Relaxed point defects in CdSiP2 (Pna21)

Each is one defect in a periodic cell, named by the atoms that it adds and removes. Nearby atoms may have rearranged, and its site needn't be the most stable one. Unless it was free, the lattice is the bulk crystal's, which may come from another functional.

P in place of one Si atom (Cd48P97Si47, charge +1), relaxed in r2SCAN:
192
Lattice="13.2252 -8.0355 0 -13.2252 -8.0355 0 0 0 -19.2029" pbc="T T T"
P 11.139 -7.228 -16.95
P 1.215 -12.843 -16.913
P -8.7 -7.218 -16.943
P -2.079 -7.212 -16.946
P 4.472 -7.233 -16.948
P -5.389 -4.85 -16.947
P 1.231 -4.834 -16.947
P 7.837 -4.848 -16.944
P -8.388 -10.856 -16.651
P -5.056 -9.263 -16.654
P -1.794 -2.826 -16.651
P -1.745 -10.878 -16.641
P 4.828 -10.875 -16.649
P 1.49 -9.261 -16.637
P 8.119 -9.234 -16.646
P 1.524 -1.203 -16.648
Cd 0.29 -15.112 -16
Cd -3.008 -13.073 -16.006
Cd 3.638 -13.051 -15.987
Si -6.253 -11.052 -15.975
Si 6.971 -11.056 -15.981
P 0.354 -11.049 -15.986
Si -9.562 -9.052 -15.98
Si 3.666 -9.081 -15.966
Si 10.262 -9.056 -15.982
Si -2.927 -9.031 -15.967
Cd -6.292 -7.069 -16.02
Cd 6.892 -7.058 -16.015
Cd 0.294 -7.028 -15.999
Cd -3.004 -4.999 -16
Cd 3.619 -4.994 -16.002
Si 0.344 -3.01 -15.982
P 0.434 -11.218 -13.783
P -6.178 -11.234 -13.735
P 7.047 -11.236 -13.74
P -9.485 -8.86 -13.739
P -2.87 -8.863 -13.73
P 3.741 -8.859 -13.734
P 10.355 -8.859 -13.741
P 0.44 -3.198 -13.741
P 0.656 -14.882 -13.478
P -2.666 -13.251 -13.475
P 3.963 -13.261 -13.457
P -5.957 -6.848 -13.478
P 0.665 -6.827 -13.473
P 7.259 -6.842 -13.477
P -2.652 -5.218 -13.467
P 3.965 -5.215 -13.468
Si -0.518 -13.08 -12.846
Cd -3.803 -11.06 -12.774
Cd 2.852 -11.06 -12.785
Cd -7.1 -9.034 -12.778
Cd -0.488 -8.997 -12.787
Cd 6.135 -9.035 -12.779
Si -10.424 -7.038 -12.806
Si -3.813 -7.027 -12.807
Si 2.807 -7.025 -12.808
Si 9.404 -7.039 -12.817
Si -7.107 -5.029 -12.811
Si -0.504 -5.017 -12.811
Si 6.111 -5.026 -12.807
Cd -3.792 -3.024 -12.782
Cd 2.823 -3.026 -12.78
Cd -0.49 -1.006 -12.779
P -0.405 -12.858 -10.608
P -10.342 -7.218 -10.567
P -3.727 -7.214 -10.567
P 2.884 -7.214 -10.569
P 9.5 -7.208 -10.574
P -7.036 -4.849 -10.568
P -0.421 -4.841 -10.569
P 6.188 -4.845 -10.565
P -0.158 -9.217 -10.262
P -3.47 -10.878 -10.244
P 3.143 -10.882 -10.246
P -6.775 -9.214 -10.241
P 6.451 -9.211 -10.242
P -3.472 -2.843 -10.246
P 3.145 -2.845 -10.244
P -0.16 -1.179 -10.243
Cd -1.357 -15.049 -9.612
Cd -4.677 -13.07 -9.596
Cd 1.945 -13.077 -9.595
Si -7.915 -11.049 -9.601
Si -1.304 -11.047 -9.615
Si 5.314 -11.05 -9.606
Si -11.218 -9.047 -9.601
Si -4.608 -9.042 -9.601
Si 2.008 -9.044 -9.607
Si 8.621 -9.039 -9.605
Cd -7.98 -7.026 -9.592
Cd -1.364 -7.022 -9.599
Cd 5.246 -7.022 -9.591
Cd -4.674 -5.034 -9.594
Cd 1.941 -5.032 -9.595
Si -1.306 -3.011 -9.604
P -1.225 -11.232 -7.354
P -7.842 -11.234 -7.342
P 5.384 -11.234 -7.346
P -11.148 -8.86 -7.341
P -4.534 -8.86 -7.342
P 2.076 -8.86 -7.349
P 8.69 -8.858 -7.345
P -1.228 -3.197 -7.344
P -1.523 -14.873 -7.051
P 1.782 -13.249 -7.044
P -8.137 -6.843 -7.037
P -1.525 -6.84 -7.043
P 5.088 -6.842 -7.037
P -4.832 -5.215 -7.039
P 1.783 -5.214 -7.042
P 8.395 -5.212 -7.043
Si -0.357 -13.063 -6.387
Cd -3.619 -11.07 -6.41
Cd 2.992 -11.07 -6.412
Cd -6.927 -9.024 -6.409
Cd -0.317 -9.021 -6.415
Cd 6.297 -9.023 -6.407
Si -10.279 -7.029 -6.384
Si -3.666 -7.029 -6.384
Si 2.946 -7.029 -6.385
Si 9.559 -7.026 -6.389
Si -6.973 -5.03 -6.381
Si -0.357 -5.029 -6.385
Si 6.255 -5.029 -6.383
Cd -3.621 -3.035 -6.409
Cd 2.993 -3.035 -6.405
Cd -0.315 -0.985 -6.41
P -0.443 -12.876 -4.141
P -10.358 -7.216 -4.137
P -3.747 -7.215 -4.138
P 2.865 -7.217 -4.14
P 9.48 -7.216 -4.143
P -7.059 -4.838 -4.136
P -0.442 -4.837 -4.141
P 6.171 -4.84 -4.139
P -3.966 -10.858 -3.866
P 2.644 -10.86 -3.869
P -7.271 -9.231 -3.869
P -0.662 -9.227 -3.871
P 5.951 -9.233 -3.865
P -3.967 -2.82 -3.867
P 2.647 -2.821 -3.865
P -0.658 -1.193 -3.866
Cd 0.486 -15.076 -3.181
Cd -2.831 -13.051 -3.19
Cd 3.781 -13.049 -3.183
Si -6.117 -11.049 -3.218
Si 0.494 -11.045 -3.232
Si 7.109 -11.049 -3.216
Si -9.418 -9.044 -3.216
Si -2.81 -9.044 -3.216
Si 3.802 -9.045 -3.217
Si 10.418 -9.042 -3.215
Cd -6.134 -7.04 -3.19
Cd 0.482 -7.037 -3.189
Cd 7.092 -7.041 -3.189
Cd -2.827 -5.013 -3.191
Cd 3.786 -5.014 -3.192
Si 0.498 -3.012 -3.217
P -6.195 -11.23 -0.971
P 0.413 -11.22 -0.98
P 7.035 -11.231 -0.969
P -9.502 -8.859 -0.971
P -2.89 -8.859 -0.966
P 3.721 -8.864 -0.969
P 10.34 -8.856 -0.97
P 0.417 -3.199 -0.971
P 0.162 -14.889 -0.62
P -3.154 -13.228 -0.64
P 3.454 -13.222 -0.625
P -6.465 -6.858 -0.645
P 0.158 -6.856 -0.638
P 6.764 -6.863 -0.64
P -3.151 -5.197 -0.646
P 3.468 -5.195 -0.648
Si 1.286 -13.039 -0.016
Cd -1.945 -11.043 -0.027
Cd 4.678 -11.036 -0.008
Cd 7.977 -9.054 -0.002
Cd -5.258 -9.048 -0.01
Cd 1.354 -9.045 -0.024
Si -8.631 -7.032 -0.003
Si -2.012 -7.029 -0.007
Si 4.594 -7.035 -0.007
Si 11.211 -7.028 -0.006
Si -5.317 -5.029 -0.005
Si 1.305 -5.022 -0.005
Si 7.902 -5.025 -0.006
Cd -1.945 -3.004 -0.005
Cd 4.67 -3.002 -0.006
Cd 1.368 -1.025 -0.006

Si in place of one P atom (Cd48P95Si49, charge -1), relaxed in r2SCAN:
192
Lattice="13.2252 -8.0355 0 -13.2252 -8.0355 0 0 0 -19.2029" pbc="T T T"
Cd -5.244 -9.052 -19.199
Cd 7.979 -9.048 -19.198
Cd -1.937 -3.003 -19.2
Cd 4.678 -3.004 -19.2
Cd 1.369 -1.012 -19.199
P 1.229 -12.873 -16.954
P -8.694 -7.213 -16.954
P 4.536 -7.211 -16.967
P -2.078 -7.215 -16.947
P 11.152 -7.214 -16.948
P -5.382 -4.838 -16.948
P 1.228 -4.842 -16.947
P 7.839 -4.842 -16.948
P -1.788 -10.858 -16.659
P 1.52 -9.233 -16.65
P -8.394 -10.86 -16.646
P 4.83 -10.851 -16.649
P -5.092 -9.233 -16.643
P 8.137 -9.231 -16.642
P -1.782 -2.824 -16.644
P 1.523 -1.197 -16.642
Cd 0.319 -15.08 -16.002
Cd -2.993 -13.038 -16.009
Cd 3.621 -13.033 -16.008
Si -6.255 -11.047 -15.981
Si 0.349 -11.046 -15.989
Si 6.967 -11.044 -15.982
Si -9.558 -9.045 -15.987
Si -2.949 -9.047 -15.988
Si 3.665 -9.033 -15.993
Si 10.279 -9.044 -15.985
Cd 0.316 -7.055 -16.003
Cd 6.919 -7.052 -16.003
Cd -6.304 -7.048 -16.012
Cd -2.993 -5.006 -15.999
Cd 3.624 -5.01 -16.01
Si 0.358 -3.011 -15.981
P 0.449 -11.238 -13.759
P 3.741 -8.855 -13.765
P -6.169 -11.233 -13.738
P 7.051 -11.235 -13.742
P -9.481 -8.861 -13.744
P -2.854 -8.859 -13.746
P 10.361 -8.857 -13.741
P 0.442 -3.198 -13.738
P 0.662 -14.869 -13.468
P 3.977 -13.262 -13.487
P -2.647 -13.248 -13.477
P 7.268 -6.85 -13.465
P -5.949 -6.844 -13.481
P 0.661 -6.844 -13.469
P -2.646 -5.219 -13.46
P 3.97 -5.218 -13.476
Si -0.498 -13.05 -12.813
Cd -3.781 -11.056 -12.782
Cd 2.824 -11.055 -12.764
Cd -7.095 -9.028 -12.784
Cd -0.466 -9.049 -12.773
Cd 6.107 -9.045 -12.765
Si -10.411 -7.026 -12.814
Si -3.806 -7.039 -12.817
Si 2.812 -7.034 -12.812
Si 9.42 -7.026 -12.818
Si -7.11 -5.032 -12.815
Si -0.493 -5.029 -12.813
Si 6.116 -5.028 -12.815
Cd -3.792 -3.024 -12.784
Cd 2.833 -3.029 -12.788
Cd -0.474 -0.989 -12.785
P -0.427 -12.874 -10.573
P -10.348 -7.211 -10.571
P -3.73 -7.219 -10.577
P 2.869 -7.199 -10.571
P 9.527 -7.203 -10.576
P -6.989 -4.852 -10.579
P 6.185 -4.859 -10.569
P -0.42 -4.837 -10.567
Si 3.133 -10.909 -10.281
P -3.474 -10.879 -10.24
P -6.782 -9.207 -10.238
P -0.197 -9.185 -10.236
P 6.497 -9.226 -10.236
P 3.149 -2.851 -10.248
P -3.453 -2.834 -10.246
P -0.145 -1.178 -10.244
Cd -1.341 -15.047 -9.601
Cd -4.673 -13.074 -9.607
Cd 1.971 -13.038 -9.611
Si -7.91 -11.054 -9.613
Si 5.328 -11.055 -9.621
Si -1.3 -11.041 -9.615
Si -11.199 -9.044 -9.618
Si -4.61 -9.042 -9.611
Si 1.988 -9.048 -9.616
Si 8.646 -9.025 -9.612
Cd 5.237 -7.063 -9.614
Cd -7.988 -6.994 -9.61
Cd -1.377 -7.01 -9.594
Cd -4.652 -5.032 -9.605
Cd 1.951 -5.034 -9.611
Si -1.293 -3.004 -9.609
P -7.831 -11.234 -7.35
P -11.134 -8.859 -7.355
P -1.22 -11.236 -7.348
P 5.414 -11.241 -7.348
P -4.527 -8.857 -7.347
P 8.7 -8.853 -7.347
P 2.072 -8.837 -7.341
P -1.22 -3.194 -7.347
P -1.519 -14.875 -7.04
P 1.777 -13.266 -7.035
P -8.133 -6.831 -7.042
P -1.517 -6.836 -7.035
P 5.089 -6.842 -7.045
P -4.821 -5.215 -7.043
P 1.79 -5.208 -7.045
P 8.399 -5.215 -7.046
Cd 3.004 -11.068 -6.469
Si -0.35 -13.067 -6.38
Cd -3.609 -11.071 -6.417
Cd -6.926 -9.014 -6.422
Cd -0.3 -9.022 -6.413
Cd 6.3 -9.03 -6.424
Si -10.277 -7.027 -6.383
Si -3.658 -7.026 -6.386
Si 2.944 -7.027 -6.381
Si 9.567 -7.028 -6.387
Si -6.96 -5.021 -6.378
Si -0.348 -5.023 -6.386
Si 6.257 -5.033 -6.389
Cd -3.615 -3.031 -6.416
Cd 2.998 -3.03 -6.418
Cd -0.3 -0.983 -6.418
P -0.439 -12.869 -4.136
P -10.349 -7.218 -4.139
P -3.741 -7.216 -4.141
P 2.878 -7.208 -4.134
P 9.488 -7.216 -4.142
P -7.043 -4.842 -4.132
P -0.432 -4.839 -4.141
P 6.177 -4.839 -4.143
P -3.96 -10.856 -3.871
P 2.648 -10.852 -3.898
P -7.267 -9.235 -3.875
P -0.655 -9.234 -3.87
P 5.956 -9.235 -3.874
P -3.96 -2.82 -3.869
P 2.651 -2.816 -3.872
P -0.652 -1.196 -3.873
Cd 0.49 -15.071 -3.195
Cd -2.821 -13.048 -3.188
Cd 3.786 -13.038 -3.201
Si -6.109 -11.049 -3.22
Si 0.509 -11.047 -3.218
Si 7.115 -11.047 -3.214
Si -9.412 -9.042 -3.213
Si -2.8 -9.042 -3.215
Si 3.807 -9.046 -3.222
Si 10.426 -9.043 -3.214
Cd -6.126 -7.044 -3.187
Cd 0.491 -7.044 -3.192
Cd 7.1 -7.044 -3.197
Cd -2.819 -5.015 -3.19
Cd 3.793 -5.008 -3.192
Si 0.504 -3.012 -3.216
P -6.186 -11.23 -0.974
P 0.429 -11.228 -0.972
P 7.04 -11.227 -0.968
P -9.493 -8.863 -0.971
P -2.883 -8.857 -0.972
P 3.731 -8.86 -0.978
P 10.343 -8.86 -0.97
P 0.426 -3.193 -0.97
P 3.471 -13.23 -0.655
P 6.777 -6.856 -0.656
P 3.471 -5.19 -0.653
P 0.163 -14.893 -0.65
P -3.143 -13.231 -0.646
P -6.449 -6.86 -0.645
P 0.162 -6.856 -0.647
P -3.143 -5.194 -0.647
Si 1.306 -13.06 -0.009
Cd -1.935 -11.037 -0.007
Cd 4.676 -11.037 0
Cd 1.371 -9.048 0.001
Si -8.618 -7.032 -0.008
Si -2.005 -7.03 -0.003
Si 4.609 -7.028 -0.017
Si 11.221 -7.031 -0.004
Si -5.309 -5.025 -0.004
Si 1.306 -5.024 -0.005
Si 7.916 -5.025 -0.005
